Relaxed structures: Pbcn Mo2C(010) on Fm-3m Cu(110)

3 cells of Mo2C(010) on 8 of Cu(110), with [001] along [1-10]; the film is strained by +0.8% and −3.1% in the plane and +1.2% along its normal. The learned potential PET-MAD placed the film on the substrate, for up to three pairs of terminations. DFT then relaxed up to 6 Å on each side of the interface, with the rest of the substrate held and the rest of the film rigid, and the same atoms of each slab alone.

The interface (24 C, 80 Cu and 48 Mo atoms), relaxed in r2SCAN+rVV10:
152
Lattice="5.0479 0 0 0 14.2775 0 0 0 38.4" pbc="T T F"
Cu 1.266 1.783 7.371
Cu 3.789 1.783 7.371
Cu 1.266 5.352 7.371
Cu 3.789 5.352 7.371
Cu 1.266 8.921 7.371
Cu 3.789 8.921 7.371
Cu 1.266 12.491 7.371
Cu 3.789 12.491 7.371
Cu 0.004 3.568 8.506
Cu 2.528 3.568 8.506
Cu 0.004 7.137 8.506
Cu 2.528 7.137 8.506
Cu 0.004 10.706 8.506
Cu 2.528 10.706 8.506
Cu 0.004 14.276 8.506
Cu 2.528 14.276 8.506
Cu 1.267 1.785 9.803
Cu 3.791 1.785 9.803
Cu 1.267 5.354 9.803
Cu 3.791 5.354 9.803
Cu 1.267 8.924 9.803
Cu 3.791 8.924 9.803
Cu 1.267 12.493 9.803
Cu 3.791 12.493 9.803
Cu 0.001 0 11.039
Cu 2.525 0 11.039
Cu 0.001 3.569 11.039
Cu 2.525 3.569 11.039
Cu 0.001 7.139 11.039
Cu 2.525 7.139 11.039
Cu 0.001 10.708 11.039
Cu 2.525 10.708 11.039
Cu 1.262 1.785 12.277
Cu 3.786 1.785 12.277
Cu 1.262 5.354 12.277
Cu 3.786 5.354 12.277
Cu 1.262 8.924 12.277
Cu 3.786 8.924 12.277
Cu 1.262 12.493 12.277
Cu 3.786 12.493 12.277
Cu 2.523 3.571 13.516
Cu 5.047 3.57 13.545
Cu 2.524 7.151 13.525
Cu 2.523 10.708 13.528
Cu 2.523 14.265 13.524
Cu 5.043 7.15 13.553
Cu 0 10.708 13.558
Cu 0.003 14.266 13.552
Cu 1.258 1.769 14.794
Cu 3.789 1.766 14.785
Cu 1.255 5.375 14.786
Cu 3.788 5.372 14.796
Cu 1.254 8.932 14.806
Cu 3.795 8.935 14.822
Cu 1.251 12.48 14.82
Cu 3.792 12.483 14.805
Cu 2.522 3.571 15.956
Cu 5.047 3.571 16.039
Cu 2.524 7.156 15.996
Cu 2.523 10.708 16.007
Cu 2.522 14.261 15.992
Cu 0.01 7.165 16.1
Cu 5.047 10.707 16.132
Cu 5.035 14.254 16.095
Cu 1.233 1.741 17.325
Cu 3.8 1.785 17.316
Cu 1.247 5.357 17.318
Cu 3.817 5.399 17.328
Cu 1.266 8.95 17.357
Cu 3.795 8.908 17.387
Cu 1.244 12.509 17.382
Cu 3.783 12.468 17.353
Cu 2.525 3.571 18.301
Cu 2.543 0.039 18.396
Cu 2.506 7.093 18.404
Cu 2.52 10.718 18.424
Cu 0.005 3.568 18.486
Cu 0.106 7.151 18.682
Cu 4.946 14.275 18.671
Cu 5.038 10.704 18.754
C 0.031 8.296 20.332
C 5.021 13.176 20.34
Mo 3.38 2.521 20.41
C 0.005 3.597 20.408
Mo 1.677 4.674 20.398
Mo 1.73 9.332 20.371
Mo 3.326 12.136 20.362
Mo 3.362 7.31 20.621
Mo 1.69 14.16 20.621
C 2.528 10.736 21.743
C 2.555 1.257 21.887
C 2.498 5.934 21.884
Mo 4.23 9.573 21.861
Mo 0.828 11.9 21.863
Mo 4.216 0.017 21.994
Mo 0.875 2.449 21.986
Mo 4.178 4.745 21.984
Mo 0.836 7.175 21.99
Mo 1.681 9.514 23.345
Mo 3.374 11.957 23.344
Mo 1.685 0.012 23.436
Mo 3.392 2.454 23.403
Mo 1.663 4.74 23.401
Mo 3.369 7.181 23.436
C 0.004 10.735 23.418
C 0.013 1.232 23.469
C 5.042 5.961 23.468
C 2.519 8.381 24.948
Mo 4.207 9.562 24.937
Mo 0.848 11.909 24.937
C 2.537 13.089 24.948
Mo 4.199 0.035 24.96
Mo 0.865 2.382 24.978
C 2.527 3.597 24.968
Mo 4.189 4.813 24.979
Mo 0.854 7.16 24.959
Mo 1.681 0.053 26.456
Mo 3.375 2.382 26.457
C 0.003 3.597 26.466
Mo 1.681 4.812 26.456
Mo 3.375 7.141 26.457
C 0.003 8.356 26.466
Mo 1.681 9.572 26.456
Mo 3.375 11.9 26.457
C 0.003 13.115 26.466
Mo 4.196 0.013 28.011
C 2.525 1.22 27.992
Mo 0.853 2.423 28.014
Mo 4.196 4.772 28.011
C 2.525 5.979 27.992
Mo 0.853 7.182 28.014
Mo 4.196 9.532 28.011
C 2.525 10.738 27.992
Mo 0.853 11.941 28.014
C 5.047 1.213 29.547
Mo 3.373 2.444 29.486
Mo 1.68 4.751 29.48
C 5.047 5.972 29.547
Mo 3.373 7.203 29.486
Mo 1.68 9.51 29.48
C 5.047 10.731 29.547
Mo 3.373 11.962 29.486
Mo 1.68 14.27 29.48
Mo 0.846 2.589 30.877
Mo 4.207 4.594 30.877
Mo 0.846 7.348 30.877
Mo 4.207 9.353 30.877
Mo 0.846 12.107 30.877
Mo 4.207 14.113 30.877
C 2.521 3.602 31.101
C 2.521 8.361 31.101
C 2.521 13.12 31.101

The strained slab of Pbcn Mo2C(010) alone (24 C and 48 Mo atoms), relaxed in r2SCAN+rVV10:
72
Lattice="5.0479 0 0 0 14.2775 0 0 0 24" pbc="T T F"
C 0.004 3.603 6.574
C 0.004 8.362 6.574
C 0.004 13.121 6.574
Mo 3.357 2.643 6.771
Mo 1.707 4.55 6.77
Mo 3.357 7.402 6.771
Mo 1.707 9.309 6.77
Mo 3.357 12.161 6.771
Mo 1.707 14.068 6.77
C 2.531 1.217 8.088
C 2.531 5.976 8.088
C 2.531 10.736 8.088
Mo 0.863 2.454 8.262
Mo 4.201 4.744 8.265
Mo 0.863 7.213 8.262
Mo 4.201 9.503 8.265
Mo 0.863 11.972 8.262
Mo 4.201 14.262 8.265
C 0.008 1.22 9.73
Mo 3.384 2.448 9.664
Mo 1.679 4.751 9.663
C 0.008 5.98 9.73
Mo 3.384 7.207 9.664
Mo 1.679 9.51 9.663
C 0.008 10.739 9.73
Mo 3.384 11.966 9.664
Mo 1.679 14.269 9.663
Mo 4.204 0.051 11.245
Mo 0.859 2.389 11.245
C 2.532 3.599 11.236
Mo 4.204 4.81 11.245
Mo 0.859 7.148 11.245
C 2.532 8.358 11.236
Mo 4.204 9.569 11.245
Mo 0.859 11.907 11.245
C 2.532 13.117 11.236
Mo 1.685 0.056 12.742
Mo 3.379 2.384 12.744
Mo 1.685 4.815 12.742
Mo 3.379 7.143 12.744
Mo 1.685 9.574 12.742
Mo 3.379 11.902 12.744
C 0.007 3.599 12.753
C 0.007 8.359 12.753
C 0.007 13.118 12.753
Mo 4.2 0.016 14.297
C 2.529 1.222 14.279
Mo 0.857 2.425 14.301
Mo 4.2 4.775 14.297
C 2.529 5.981 14.279
Mo 0.857 7.184 14.301
Mo 4.2 9.534 14.297
C 2.529 10.741 14.279
Mo 0.857 11.944 14.301
C 0.003 1.215 15.834
Mo 3.377 2.446 15.773
Mo 1.684 4.754 15.767
C 0.003 5.975 15.834
Mo 3.377 7.205 15.773
Mo 1.684 9.513 15.767
C 0.003 10.734 15.834
Mo 3.377 11.965 15.773
Mo 1.684 14.272 15.767
Mo 0.85 2.591 17.163
Mo 4.211 4.597 17.164
Mo 0.85 7.35 17.163
Mo 4.211 9.356 17.164
Mo 0.85 12.109 17.163
Mo 4.211 14.115 17.164
C 2.525 3.604 17.388
C 2.525 8.363 17.388
C 2.525 13.123 17.388

The interface (24 C, 80 Cu and 48 Mo atoms), relaxed in r2SCAN+rVV10:
152
Lattice="5.0479 0 0 0 14.2775 0 0 0 38.4" pbc="T T F"
Cu 1.266 1.783 7.361
Cu 3.789 1.783 7.361
Cu 1.266 5.352 7.361
Cu 3.789 5.352 7.361
Cu 1.266 8.921 7.361
Cu 3.789 8.921 7.361
Cu 1.266 12.491 7.361
Cu 3.789 12.491 7.361
Cu 0.004 3.568 8.496
Cu 2.528 3.568 8.496
Cu 0.004 7.137 8.496
Cu 2.528 7.137 8.496
Cu 0.004 10.706 8.496
Cu 2.528 10.706 8.496
Cu 0.004 14.276 8.496
Cu 2.528 14.276 8.496
Cu 1.267 1.785 9.793
Cu 3.791 1.785 9.793
Cu 1.267 5.354 9.793
Cu 3.791 5.354 9.793
Cu 1.267 8.924 9.793
Cu 3.791 8.924 9.793
Cu 1.267 12.493 9.793
Cu 3.791 12.493 9.793
Cu 0.001 0 11.028
Cu 2.525 0 11.028
Cu 0.001 3.569 11.028
Cu 2.525 3.569 11.028
Cu 0.001 7.139 11.028
Cu 2.525 7.139 11.028
Cu 0.001 10.708 11.028
Cu 2.525 10.708 11.028
Cu 1.262 1.785 12.267
Cu 3.786 1.785 12.267
Cu 1.262 5.354 12.267
Cu 3.786 5.354 12.267
Cu 1.262 8.924 12.267
Cu 3.786 8.924 12.267
Cu 1.262 12.493 12.267
Cu 3.786 12.493 12.267
Cu 0 0 13.538
Cu 2.524 0 13.518
Cu 2.525 3.567 13.52
Cu 5.044 3.571 13.537
Cu 0 7.14 13.536
Cu 2.524 7.14 13.524
Cu 0.003 10.708 13.539
Cu 2.522 10.712 13.521
Cu 1.258 1.783 14.782
Cu 3.792 1.784 14.795
Cu 1.261 5.347 14.786
Cu 3.786 5.351 14.8
Cu 1.261 8.93 14.802
Cu 3.787 8.934 14.788
Cu 1.255 12.494 14.796
Cu 3.791 12.495 14.784
Cu 2.524 0 15.993
Cu 2.519 3.562 16.001
Cu 0 7.14 16.035
Cu 2.524 7.141 16.002
Cu 2.53 10.719 16.002
Cu 0.001 0 16.07
Cu 0.011 3.562 16.065
Cu 5.038 10.72 16.073
Cu 1.263 1.759 17.314
Cu 3.781 1.805 17.328
Cu 3.796 5.3 17.349
Cu 1.249 5.359 17.326
Cu 3.804 8.922 17.328
Cu 1.271 12.474 17.335
Cu 3.787 12.525 17.323
Cu 1.252 8.979 17.351
Cu 2.526 0.008 18.425
Cu 2.464 3.59 18.438
Cu 2.528 7.141 18.392
Cu 2.586 10.685 18.435
Cu 0.001 7.137 18.463
Cu 0.009 0.007 18.602
Cu 0.067 3.533 18.588
Cu 4.979 10.751 18.607
C 5.038 2.482 20.27
C 0.008 7.172 20.349
C 0.027 11.863 20.263
Mo 1.558 1.263 20.401
Mo 1.567 5.893 20.425
Mo 3.496 8.444 20.41
Mo 3.509 13.086 20.415
Mo 3.493 3.728 20.63
Mo 1.571 10.618 20.632
Mo 4.202 1.144 21.745
C 2.532 7.173 21.744
Mo 0.861 13.2 21.743
C 2.534 2.393 21.824
Mo 4.19 5.942 21.85
Mo 0.873 8.404 21.846
C 2.53 11.952 21.828
Mo 0.877 3.662 21.864
Mo 4.188 10.681 21.858
C 0.009 0.033 23.329
Mo 1.681 1.262 23.393
Mo 3.382 3.539 23.448
C 0.01 4.799 23.394
Mo 1.702 6.035 23.4
Mo 3.362 8.312 23.396
C 0.006 9.546 23.392
Mo 1.681 10.806 23.448
Mo 3.385 13.082 23.396
C 2.533 0.033 24.864
Mo 4.22 1.252 24.863
Mo 0.853 3.581 24.894
C 2.537 4.801 24.876
Mo 4.216 6.012 24.881
Mo 0.848 8.333 24.88
C 2.529 9.542 24.875
Mo 4.211 10.764 24.893
Mo 0.846 13.093 24.865
Mo 1.69 1.202 26.416
C 0.007 2.414 26.427
Mo 3.374 3.628 26.423
Mo 1.69 5.961 26.416
C 0.007 7.173 26.427
Mo 3.374 8.388 26.423
Mo 1.69 10.72 26.416
C 0.007 11.932 26.427
Mo 3.374 13.147 26.423
Mo 4.221 1.195 27.914
C 2.531 2.409 27.908
Mo 0.845 3.632 27.916
Mo 4.221 5.954 27.914
C 2.531 7.169 27.908
Mo 0.845 8.392 27.916
Mo 4.221 10.713 27.914
C 2.531 11.928 27.908
Mo 0.845 13.151 27.916
C 0.012 0.034 29.517
Mo 1.682 1.298 29.498
Mo 3.39 3.527 29.495
C 0.012 4.793 29.517
Mo 1.682 6.057 29.498
Mo 3.39 8.286 29.495
C 0.012 9.552 29.517
Mo 1.682 10.816 29.498
Mo 3.39 13.045 29.495
Mo 4.051 1.301 30.738
Mo 1.025 3.524 30.735
Mo 4.051 6.06 30.738
Mo 1.025 8.283 30.735
Mo 4.051 10.82 30.738
Mo 1.025 13.042 30.735
C 2.536 0.034 31.093
C 2.536 4.793 31.093
C 2.536 9.552 31.093

The strained slab of Pbcn Mo2C(010) alone (24 C and 48 Mo atoms), relaxed in r2SCAN+rVV10:
72
Lattice="5.0479 0 0 0 14.2775 0 0 0 24" pbc="T T F"
C 0.008 2.418 6.604
C 0.008 7.177 6.604
C 0.008 11.936 6.604
Mo 1.523 1.14 6.932
Mo 3.541 3.697 6.932
Mo 1.523 5.899 6.932
Mo 3.541 8.456 6.932
Mo 1.523 10.658 6.932
Mo 3.541 13.215 6.932
Mo 4.191 1.147 8.142
C 2.532 2.418 8.145
Mo 0.872 3.69 8.142
Mo 4.191 5.906 8.142
C 2.532 7.178 8.145
Mo 0.872 8.449 8.142
Mo 4.191 10.665 8.142
C 2.532 11.937 8.145
Mo 0.872 13.208 8.142
C 0.008 0.038 9.719
C 0.008 4.798 9.719
C 0.008 9.557 9.719
Mo 1.694 1.29 9.765
Mo 3.37 3.547 9.765
Mo 1.694 6.049 9.765
Mo 3.37 8.306 9.765
Mo 1.693 10.808 9.765
Mo 3.37 13.065 9.765
C 2.533 0.038 11.219
Mo 4.221 1.247 11.246
Mo 0.844 3.59 11.247
C 2.533 4.797 11.219
Mo 4.221 6.006 11.246
Mo 0.843 8.349 11.247
C 2.533 9.556 11.219
Mo 4.221 10.766 11.246
Mo 0.843 13.108 11.247
Mo 1.69 1.207 12.771
C 0.007 2.419 12.782
Mo 3.374 3.633 12.778
Mo 1.69 5.966 12.771
C 0.007 7.178 12.782
Mo 3.374 8.392 12.778
Mo 1.69 10.725 12.771
C 0.007 11.937 12.782
Mo 3.374 13.152 12.778
Mo 4.222 1.199 14.269
C 2.532 2.414 14.263
Mo 0.845 3.637 14.271
Mo 4.222 5.959 14.269
C 2.532 7.173 14.263
Mo 0.845 8.396 14.271
Mo 4.222 10.718 14.269
C 2.532 11.933 14.263
Mo 0.845 13.156 14.271
C 0.013 0.039 15.872
Mo 1.683 1.303 15.853
Mo 3.39 3.532 15.85
C 0.013 4.798 15.872
Mo 1.683 6.062 15.853
Mo 3.39 8.291 15.85
C 0.013 9.557 15.872
Mo 1.683 10.821 15.853
Mo 3.39 13.05 15.85
Mo 4.051 1.306 17.093
Mo 1.025 3.529 17.09
Mo 4.051 6.065 17.093
Mo 1.025 8.288 17.09
Mo 4.051 10.824 17.093
Mo 1.025 13.047 17.09
C 2.536 0.039 17.448
C 2.536 4.798 17.448
C 2.536 9.557 17.448
